Relaxed structures from a DFT study of interstitial N at the (011) twin boundary in C54 TiSi2

They can include metastable forms and reference structures, such as a clean host or a free molecule. Learned potentials proposed many of the starting structures, and made any amorphous part.

A slab (NSi128Ti64), relaxed in r2SCAN with the first 40 atoms held:
193
Lattice="9.5577 5.9227 0 -9.5577 5.9227 0 0 0 36.36" pbc="T T F"
Si 0.636 0.672 14.702
Si -5.349 3.63 14.705
Si -0.57 3.63 14.705
Si 4.209 3.63 14.705
Si -4.143 6.595 14.702
Si 0.636 6.595 14.702
Si 5.415 6.595 14.702
Si -0.57 9.553 14.705
Si -2.964 2.669 15.547
Si 1.815 2.669 15.547
Si -6.527 5.633 15.548
Si -1.748 5.633 15.548
Si 3.031 5.633 15.548
Si 7.81 5.633 15.548
Si -2.964 8.592 15.547
Si 1.815 8.592 15.547
Ti -0.604 1.732 16.701
Ti -4.108 4.691 16.7
Ti 0.671 4.692 16.7
Ti 5.45 4.691 16.7
Ti -5.383 7.656 16.701
Ti -0.604 7.655 16.701
Ti 4.175 7.655 16.701
Ti 0.671 10.614 16.7
Si -2.963 2.673 17.856
Si 1.816 2.673 17.856
Si -6.526 5.635 17.856
Si -1.747 5.635 17.856
Si 3.032 5.635 17.856
Si 7.811 5.635 17.856
Si -2.963 8.596 17.856
Si 1.816 8.596 17.856
Si 0.637 0.671 18.694
Si -5.348 3.632 18.695
Si -0.569 3.632 18.695
Si 4.21 3.632 18.695
Si -4.142 6.594 18.694
Si 0.637 6.594 18.694
Si 5.416 6.594 18.694
Si -0.569 9.555 18.695
Si -0.214 3.078 6.498
Si 4.565 3.078 6.498
Si -0.214 9.001 6.498
Si 4.565 9.001 6.499
Si -5.43 5.34 6.906
Si -0.651 5.34 6.906
Si 4.128 5.34 6.906
Si -0.651 11.263 6.906
Ti -2.951 4.286 7.747
Ti 1.829 4.286 7.746
Ti 6.607 4.286 7.746
Ti 1.828 10.209 7.746
Ti -1.768 1.414 7.801
Ti -6.547 7.336 7.801
Ti -1.768 7.336 7.801
Ti 3.011 7.336 7.801
Si -8.89 6.335 8.734
Si -4.11 6.335 8.734
Si 0.668 6.335 8.734
Si 5.447 6.335 8.734
Si -5.333 3.397 8.818
Si -0.554 3.397 8.818
Si 4.225 3.397 8.818
Si -0.554 9.32 8.818
Si -2.967 2.441 9.727
Si 1.812 2.441 9.727
Si -6.502 5.354 9.725
Si -1.723 5.354 9.726
Si 3.056 5.354 9.726
Si 7.835 5.354 9.725
Si -2.967 8.363 9.727
Si 1.812 8.364 9.727
Ti -0.564 1.477 10.703
Ti -4.131 4.471 10.728
Ti 0.648 4.471 10.728
Ti 5.426 4.471 10.728
Ti -5.343 7.4 10.703
Ti -0.564 7.4 10.703
Ti 4.215 7.4 10.703
Ti 0.648 10.394 10.728
Si -1.753 3.527 11.686
Si 3.026 3.527 11.686
Si -7.726 6.507 11.668
Si -2.947 6.507 11.668
Si 1.831 6.507 11.668
Si 6.61 6.507 11.668
Si -1.753 9.45 11.686
Si 3.026 9.45 11.686
Si 0.621 2.518 12.719
Si -5.333 5.48 12.723
Si -0.554 5.481 12.723
Si 4.225 5.481 12.723
Si -4.157 8.44 12.719
Si 0.622 8.44 12.719
Si 5.4 8.44 12.719
Si -0.554 11.403 12.723
Ti -1.749 1.593 13.67
Ti -2.965 4.553 13.672
Ti 1.814 4.554 13.672
Ti 6.593 4.554 13.672
Ti -6.528 7.516 13.67
Ti -1.749 7.516 13.67
Ti 3.03 7.516 13.671
Ti 1.814 10.476 13.672
Ti -1.744 1.595 19.728
Ti -2.966 4.556 19.727
Ti 1.812 4.556 19.728
Ti 6.59 4.555 19.725
Ti -6.523 7.517 19.729
Ti -1.745 7.518 19.729
Ti 3.034 7.518 19.73
Ti 1.813 10.479 19.728
Si 0.623 2.529 20.683
Si -5.332 5.487 20.682
Si -0.555 5.49 20.682
Si 4.222 5.486 20.681
Si -4.157 8.451 20.684
Si 0.623 8.451 20.681
Si 5.402 8.452 20.683
Si -0.556 11.412 20.679
Si -1.756 3.54 21.722
Si 3.023 3.539 21.726
Si -7.736 6.496 21.719
Si -2.958 6.497 21.721
Si 1.822 6.498 21.725
Si 6.598 6.494 21.716
Si -1.755 9.464 21.721
Si 3.023 9.465 21.726
Ti -0.564 1.499 22.679
Ti -4.154 4.465 22.69
Ti 0.626 4.459 22.682
Ti 5.402 4.461 22.681
Ti -5.343 7.419 22.685
Ti -0.561 7.424 22.679
Ti 4.214 7.417 22.674
Ti 0.628 10.384 22.676
Si -2.959 2.42 23.627
Si 1.825 2.42 23.636
Si -6.545 5.38 23.641
Si -1.755 5.386 23.634
Si 3.019 5.376 23.642
Si 7.798 5.383 23.63
Si -2.958 8.347 23.625
Si 1.826 8.348 23.637
Si 0.635 0.46 24.669
Si -5.342 3.435 24.681
Si -0.554 3.432 24.686
Si 4.225 3.429 24.695
Si -4.141 6.394 24.685
Si 0.64 6.385 24.67
Si 5.41 6.379 24.663
Si -0.554 9.377 24.678
Ti -1.745 1.4 25.616
Ti -2.949 4.33 25.632
Ti 6.596 4.337 25.633
Ti -6.524 7.319 25.628
Ti -1.735 7.349 25.607
Ti 3.033 7.339 25.637
Ti 1.826 4.332 25.663
Ti 1.827 10.268 25.674
Si 0.664 2.281 26.623
Si -5.358 5.304 26.642
Si -0.573 5.311 26.623
Si 4.201 5.3 26.618
Si 0.649 8.217 26.635
Si 5.445 8.205 26.611
Si -0.58 11.236 26.643
Si -4.124 8.211 26.669
Si -2.872 6.254 27.472
Si 1.838 6.257 27.543
Si 6.614 6.254 27.544
Si 3.075 3.241 27.628
Si -1.708 3.274 27.606
Si -7.703 6.269 27.581
Si -1.72 9.21 27.586
Si 3.064 9.204 27.642
Ti 0.637 4.266 28.535
Ti -0.536 1.254 28.627
Ti -4.154 4.294 28.596
Ti 5.366 4.279 28.573
Ti -0.594 7.141 28.645
Ti 4.212 7.153 28.604
Ti 0.62 10.186 28.567
Ti -5.245 7.039 28.791
Si -3.003 2.208 29.413
Si 1.776 2.359 29.549
Si 1.742 8.169 29.45
Si -2.826 8.465 29.556
Si 7.055 5.854 29.835
N -4.333 5.697 29.924
Si 2.206 5.909 29.854
Si -7.758 6.046 29.932
Si -2.611 6.099 29.893

A slab (NSi128Ti64), relaxed in r2SCAN with the first 40 atoms held:
193
Lattice="9.5577 5.9227 0 -9.5577 5.9227 0 0 0 36.36" pbc="T T F"
Si 0.636 0.672 14.702
Si -5.349 3.63 14.705
Si -0.57 3.63 14.705
Si 4.209 3.63 14.705
Si -4.143 6.595 14.702
Si 0.636 6.595 14.702
Si 5.415 6.595 14.702
Si -0.57 9.553 14.705
Si -2.964 2.669 15.547
Si 1.815 2.669 15.547
Si -6.527 5.633 15.548
Si -1.748 5.633 15.548
Si 3.031 5.633 15.548
Si 7.81 5.633 15.548
Si -2.964 8.592 15.547
Si 1.815 8.592 15.547
Ti -0.604 1.732 16.701
Ti -4.108 4.691 16.7
Ti 0.671 4.692 16.7
Ti 5.45 4.691 16.7
Ti -5.383 7.656 16.701
Ti -0.604 7.655 16.701
Ti 4.175 7.655 16.701
Ti 0.671 10.614 16.7
Si -2.963 2.673 17.856
Si 1.816 2.673 17.856
Si -6.526 5.635 17.856
Si -1.747 5.635 17.856
Si 3.032 5.635 17.856
Si 7.811 5.635 17.856
Si -2.963 8.596 17.856
Si 1.816 8.596 17.856
Si 0.637 0.671 18.694
Si -5.348 3.632 18.695
Si -0.569 3.632 18.695
Si 4.21 3.632 18.695
Si -4.142 6.594 18.694
Si 0.637 6.594 18.694
Si 5.416 6.594 18.694
Si -0.569 9.555 18.695
N -4.282 4.365 6.1
Si -0.223 3.098 6.517
Si 4.042 9.044 6.476
Si -0.318 9.096 6.469
Si 4.042 4.021 6.612
Si -5.475 5.497 6.711
Si -4.155 8.016 6.759
Si -0.664 11.341 6.848
Si -0.693 5.362 6.904
Ti -3.039 4.302 7.634
Ti 6.619 4.317 7.721
Ti -1.83 7.389 7.741
Ti 1.831 10.241 7.697
Ti -1.771 1.424 7.821
Ti 1.757 4.306 7.829
Ti 3.185 7.136 7.845
Ti -6.51 7.453 7.756
Si 0.671 0.433 8.711
Si -4.151 6.385 8.697
Si 0.664 6.368 8.709
Si -0.585 3.404 8.833
Si 5.515 6.372 8.779
Si -0.551 9.338 8.796
Si 4.232 3.446 8.878
Si 4.169 9.253 8.877
Si 1.794 2.437 9.749
Si -2.971 2.452 9.728
Si -6.524 5.396 9.695
Si -1.75 5.393 9.692
Si 7.842 5.374 9.723
Si 1.816 8.353 9.657
Si 3.017 5.343 9.815
Si -2.953 8.367 9.759
Ti -0.557 1.485 10.708
Ti -4.146 4.478 10.711
Ti 0.624 4.487 10.723
Ti -5.34 7.418 10.703
Ti -0.56 7.414 10.696
Ti 4.209 7.401 10.719
Ti 0.65 10.392 10.709
Ti 5.438 4.469 10.757
Si -1.756 3.534 11.679
Si 3.018 3.515 11.702
Si -7.718 6.5 11.665
Si -2.948 6.5 11.677
Si 1.816 6.511 11.682
Si 6.627 6.506 11.669
Si -1.741 9.457 11.691
Si 3.008 9.451 11.669
Si 0.628 2.514 12.723
Si -5.336 5.473 12.719
Si -0.563 5.484 12.723
Si 4.216 5.484 12.727
Si -4.154 8.435 12.724
Si 0.616 8.45 12.719
Si 5.403 8.444 12.716
Si -0.549 11.404 12.718
Ti -1.745 1.597 13.67
Ti -2.966 4.552 13.669
Ti 1.812 4.553 13.679
Ti 6.591 4.556 13.67
Ti -6.527 7.507 13.674
Ti -1.746 7.518 13.674
Ti 3.028 7.518 13.669
Ti 1.814 10.477 13.672
Ti -1.744 1.594 19.729
Ti -2.967 4.555 19.727
Ti 1.812 4.556 19.727
Ti 6.591 4.556 19.727
Ti -6.524 7.517 19.73
Ti -1.744 7.517 19.73
Ti 3.034 7.517 19.729
Ti 1.812 10.479 19.727
Si 0.624 2.527 20.683
Si -5.335 5.486 20.681
Si -0.556 5.486 20.681
Si 4.223 5.487 20.682
Si -4.155 8.451 20.684
Si 0.624 8.45 20.683
Si 5.402 8.45 20.683
Si -0.556 11.409 20.682
Si -1.757 3.538 21.724
Si 3.022 3.539 21.725
Si -7.737 6.495 21.721
Si -2.959 6.494 21.721
Si 1.82 6.495 21.721
Si 6.599 6.495 21.721
Si -1.757 9.462 21.724
Si 3.022 9.461 21.724
Ti -0.563 1.495 22.678
Ti -4.153 4.457 22.681
Ti 0.625 4.457 22.681
Ti 5.404 4.457 22.68
Ti -5.342 7.418 22.678
Ti -0.563 7.418 22.678
Ti 4.216 7.418 22.678
Ti 0.625 10.38 22.681
Si -2.954 2.419 23.634
Si 1.824 2.419 23.634
Si -6.539 5.379 23.639
Si -1.76 5.379 23.639
Si 3.018 5.379 23.639
Si 7.797 5.379 23.639
Si -2.954 8.342 23.634
Si 1.824 8.342 23.634
Si 0.632 0.453 24.668
Si -5.336 3.433 24.684
Si -0.558 3.433 24.684
Si 4.221 3.433 24.684
Si -4.146 6.375 24.667
Si 0.632 6.376 24.667
Si 5.412 6.375 24.667
Si -0.558 9.356 24.684
Ti -1.744 1.405 25.63
Ti -6.523 7.328 25.63
Ti -1.744 7.328 25.63
Ti 3.035 7.328 25.63
Ti -2.956 4.335 25.654
Ti 1.823 4.335 25.654
Ti 6.602 4.335 25.654
Ti 1.822 10.258 25.654
Si 0.664 2.289 26.633
Si -5.356 5.3 26.633
Si -0.577 5.3 26.633
Si 4.201 5.3 26.633
Si -4.115 8.212 26.633
Si 0.664 8.212 26.633
Si 5.442 8.213 26.633
Si -0.577 11.223 26.633
Si -7.724 6.254 27.54
Si -2.945 6.254 27.54
Si 1.834 6.254 27.54
Si 6.613 6.254 27.54
Si -1.722 3.27 27.624
Si 3.056 3.271 27.624
Si -1.722 9.193 27.624
Si 3.057 9.193 27.624
Ti -0.565 1.22 28.611
Ti -4.159 4.269 28.557
Ti 0.619 4.269 28.557
Ti 5.399 4.269 28.557
Ti -5.344 7.143 28.611
Ti -0.565 7.143 28.611
Ti 4.214 7.143 28.611
Ti 0.62 10.191 28.557
Si -3.042 2.273 29.452
Si 1.737 2.272 29.452
Si -3.042 8.195 29.452
Si 1.737 8.195 29.452
Si -7.385 5.934 29.86
Si -2.606 5.933 29.86
Si 2.173 5.933 29.86
Si 6.951 5.934 29.86

A slab (NSi128Ti64), relaxed in r2SCAN with the first 40 atoms held:
193
Lattice="9.5577 5.9227 0 -9.5577 5.9227 0 0 0 36.36" pbc="T T F"
Si 0.636 0.672 14.702
Si -5.349 3.63 14.705
Si -0.57 3.63 14.705
Si 4.209 3.63 14.705
Si -4.143 6.595 14.702
Si 0.636 6.595 14.702
Si 5.415 6.595 14.702
Si -0.57 9.553 14.705
Si -2.964 2.669 15.547
Si 1.815 2.669 15.547
Si -6.527 5.633 15.548
Si -1.748 5.633 15.548
Si 3.031 5.633 15.548
Si 7.81 5.633 15.548
Si -2.964 8.592 15.547
Si 1.815 8.592 15.547
Ti -0.604 1.732 16.701
Ti -4.108 4.691 16.7
Ti 0.671 4.692 16.7
Ti 5.45 4.691 16.7
Ti -5.383 7.656 16.701
Ti -0.604 7.655 16.701
Ti 4.175 7.655 16.701
Ti 0.671 10.614 16.7
Si -2.963 2.673 17.856
Si 1.816 2.673 17.856
Si -6.526 5.635 17.856
Si -1.747 5.635 17.856
Si 3.032 5.635 17.856
Si 7.811 5.635 17.856
Si -2.963 8.596 17.856
Si 1.816 8.596 17.856
Si 0.637 0.671 18.694
Si -5.348 3.632 18.695
Si -0.569 3.632 18.695
Si 4.21 3.632 18.695
Si -4.142 6.594 18.694
Si 0.637 6.594 18.694
Si 5.416 6.594 18.694
Si -0.569 9.555 18.695
Si -0.213 3.078 6.498
Si 4.564 3.078 6.498
Si -0.212 9 6.498
Si 4.566 9 6.498
Si -5.43 5.339 6.906
Si -0.652 5.34 6.906
Si 4.128 5.34 6.905
Si -0.652 11.262 6.906
Ti -2.95 4.285 7.747
Ti 1.829 4.286 7.746
Ti 6.607 4.286 7.747
Ti 1.828 10.209 7.746
Ti -1.767 1.414 7.801
Ti -6.546 7.336 7.801
Ti -1.767 7.336 7.801
Ti 3.011 7.336 7.801
Si -8.889 6.335 8.734
Si -4.11 6.335 8.734
Si 0.668 6.335 8.734
Si 5.447 6.335 8.734
Si -5.333 3.397 8.818
Si -0.554 3.397 8.817
Si 4.225 3.397 8.818
Si -0.554 9.319 8.818
Si -2.967 2.441 9.727
Si 1.812 2.441 9.727
Si -6.502 5.354 9.726
Si -1.723 5.354 9.725
Si 3.056 5.354 9.725
Si 7.835 5.354 9.725
Si -2.967 8.363 9.727
Si 1.812 8.363 9.727
Ti -0.564 1.477 10.703
Ti -4.131 4.471 10.728
Ti 0.648 4.471 10.728
Ti 5.426 4.471 10.728
Ti -5.343 7.4 10.703
Ti -0.564 7.4 10.703
Ti 4.215 7.4 10.703
Ti 0.647 10.394 10.728
Si -1.753 3.527 11.686
Si 3.026 3.527 11.686
Si -7.726 6.507 11.668
Si -2.947 6.507 11.668
Si 1.831 6.507 11.668
Si 6.61 6.507 11.668
Si -1.753 9.45 11.686
Si 3.026 9.45 11.686
Si 0.622 2.518 12.719
Si -5.333 5.48 12.723
Si -0.554 5.481 12.723
Si 4.224 5.48 12.723
Si -4.157 8.44 12.719
Si 0.621 8.44 12.719
Si 5.4 8.44 12.718
Si -0.554 11.403 12.723
Ti -1.749 1.593 13.67
Ti -2.965 4.553 13.672
Ti 1.814 4.554 13.672
Ti 6.593 4.553 13.672
Ti -6.528 7.516 13.671
Ti -1.749 7.516 13.67
Ti 3.03 7.516 13.671
Ti 1.814 10.476 13.672
Ti -1.744 1.594 19.726
Ti -2.966 4.557 19.727
Ti 1.813 4.555 19.728
Ti 6.591 4.554 19.727
Ti -6.523 7.516 19.728
Ti -1.746 7.519 19.732
Ti 3.034 7.52 19.73
Ti 1.813 10.48 19.731
Si 0.621 2.525 20.68
Si -5.331 5.488 20.685
Si -0.557 5.489 20.682
Si 4.222 5.485 20.68
Si -4.157 8.445 20.684
Si 0.621 8.455 20.683
Si 5.406 8.451 20.682
Si -0.555 11.412 20.68
Si -1.756 3.538 21.719
Si 3.028 3.531 21.721
Si -7.734 6.503 21.728
Si -2.959 6.504 21.731
Si 1.819 6.5 21.716
Si 6.598 6.493 21.715
Si -1.758 9.462 21.725
Si 3.019 9.472 21.728
Ti -0.562 1.495 22.68
Ti 5.41 4.446 22.672
Ti -4.154 4.466 22.695
Ti 0.634 4.461 22.674
Ti -5.337 7.417 22.693
Ti -0.57 7.418 22.674
Ti 4.21 7.422 22.668
Ti 0.625 10.387 22.683
Si -2.957 2.416 23.617
Si 1.832 2.415 23.642
Si -1.756 5.386 23.642
Si 3.027 5.379 23.618
Si 7.803 5.372 23.628
Si -2.951 8.33 23.647
Si 1.806 8.357 23.632
Si -6.55 5.392 23.656
Si -5.362 3.416 24.646
Si 5.406 6.355 24.63
Si 0.638 0.461 24.676
Si -0.556 3.42 24.656
Si 4.225 3.426 24.68
Si -4.155 6.391 24.733
Si 0.626 6.397 24.651
Si -0.572 9.334 24.689
Ti -1.741 1.409 25.617
Ti -2.953 4.331 25.617
Ti 1.823 4.356 25.611
Ti 6.606 4.357 25.637
Ti 3.011 7.322 25.6
Ti -6.535 7.34 25.667
Ti -1.8 7.301 25.686
Ti 1.841 10.284 25.709
Si 5.38 8.173 26.493
Si 0.661 2.333 26.639
Si -5.363 5.216 26.636
Si -0.548 5.324 26.571
Si 4.197 5.301 26.581
Si -0.571 11.224 26.61
Si 0.621 8.244 26.661
Si -4.139 8.302 26.659
Si -1.577 3.354 27.53
Si 1.811 6.281 27.52
Si 6.596 6.29 27.485
Si 3.013 3.379 27.607
Si -7.788 6.312 27.58
Si 2.995 9.115 27.625
Si -1.743 9.238 27.636
Si -2.909 6.238 27.822
N -4.616 5.598 28.315
Ti 4.163 7.13 28.523
Ti -3.911 3.834 28.572
Ti 0.607 4.33 28.553
Ti 5.406 4.356 28.594
Ti -5.422 7.313 28.641
Ti 0.578 10.213 28.628
Ti -0.579 1.24 28.663
Ti -0.608 7.134 28.65
Si -1.757 4.821 29.504
Si 1.748 8.162 29.49
Si -2.876 8.26 29.525
Si 1.648 2.397 29.553
Si -1.784 10.727 29.621
Si 2.283 5.879 29.8
Si 6.444 6.77 29.769
Si -7.644 6.104 29.924
